Relaxed surfaces of Hf2TiO6 (C2/c)

Miller indices refer to the conventional cell with roughly a = 14.5 Å, b = 5.4 Å, c = 5.2 Å, beta = 88.4°. A slab's termination, or an adsorbate's site, needn't be the most stable one. Unless it was free, the lattice is the bulk crystal's, which may come from another functional.

A (31-1) slab (16 Hf, 48 O and 8 Ti atoms), relaxed in r2SCAN:
72
Lattice="7.2741 0 0 1.4638 9.1096 0 0 0 26.1142" pbc="T T F"
O 1.505 4.319 7.519
O 2.753 6.718 7.614
O 6.106 3.658 7.787
O 3.922 0.646 7.905
O 7.395 0.802 7.893
O 7.083 6.686 8.328
Ti 3.002 5.078 8.435
Hf 5.506 1.868 8.501
O 3.58 3.134 8.506
Ti 7.35 4.659 8.591
Hf 2.111 1.744 8.726
Hf 1.611 8.014 8.656
Hf 5.463 7.883 8.894
O 3.476 8.802 9.281
O 4.521 6.067 9.469
O 7.152 8.947 9.549
O 0.603 2.838 9.561
O 1.797 5.322 9.773
O 5.348 2.263 10.438
O 6.569 4.677 10.509
O 2.72 1.632 10.73
O 1.798 7.718 10.8
O 5.367 7.948 10.953
Ti 7.11 2.939 11.305
Hf 5.263 5.847 11.459
Hf 3.401 8.89 11.485
O 7.438 1.036 11.568
O 3.642 4.478 11.591
Hf 7.311 8.775 11.666
Ti 3.988 2.627 11.781
Hf 1.903 5.771 11.757
O 7.213 6.699 12.182
O 1.043 3.915 12.391
O 3.554 6.915 12.41
O 4.444 0.789 12.594
O 5.692 3.171 12.654
O 1.902 0.216 13.46
O 3.15 2.598 13.52
O 5.503 5.582 13.704
O 8.014 8.581 13.724
O 1.844 5.798 13.933
Ti 3.606 0.76 14.334
Hf 1.746 3.721 14.448
Hf 7.155 6.726 14.357
O 7.43 2.351 14.547
O 5.415 8.018 14.523
Hf 5.657 3.606 14.629
Hf 3.794 6.65 14.655
Ti 0.484 0.448 14.809
O 3.69 4.549 15.161
O 7.26 4.779 15.315
O 4.874 1.755 15.384
O 2.489 7.819 15.605
O 2.246 1.124 15.676
O 7.261 7.175 16.341
O 6.99 0.549 16.553
O 1.906 3.549 16.565
O 4.536 6.43 16.645
O 5.581 3.694 16.833
Hf 3.595 4.614 17.22
Hf 5.483 1.643 17.388
Hf 7.446 4.483 17.458
Ti 1.707 7.837 17.524
O 4.014 0.253 17.608
Hf 2.088 1.519 17.614
Ti 6.056 7.419 17.679
O 1.975 5.81 17.786
O 7.473 2.585 18.222
O 3.672 2.741 18.209
O 2.952 8.839 18.328
O 6.304 5.778 18.5
O 7.552 8.178 18.595
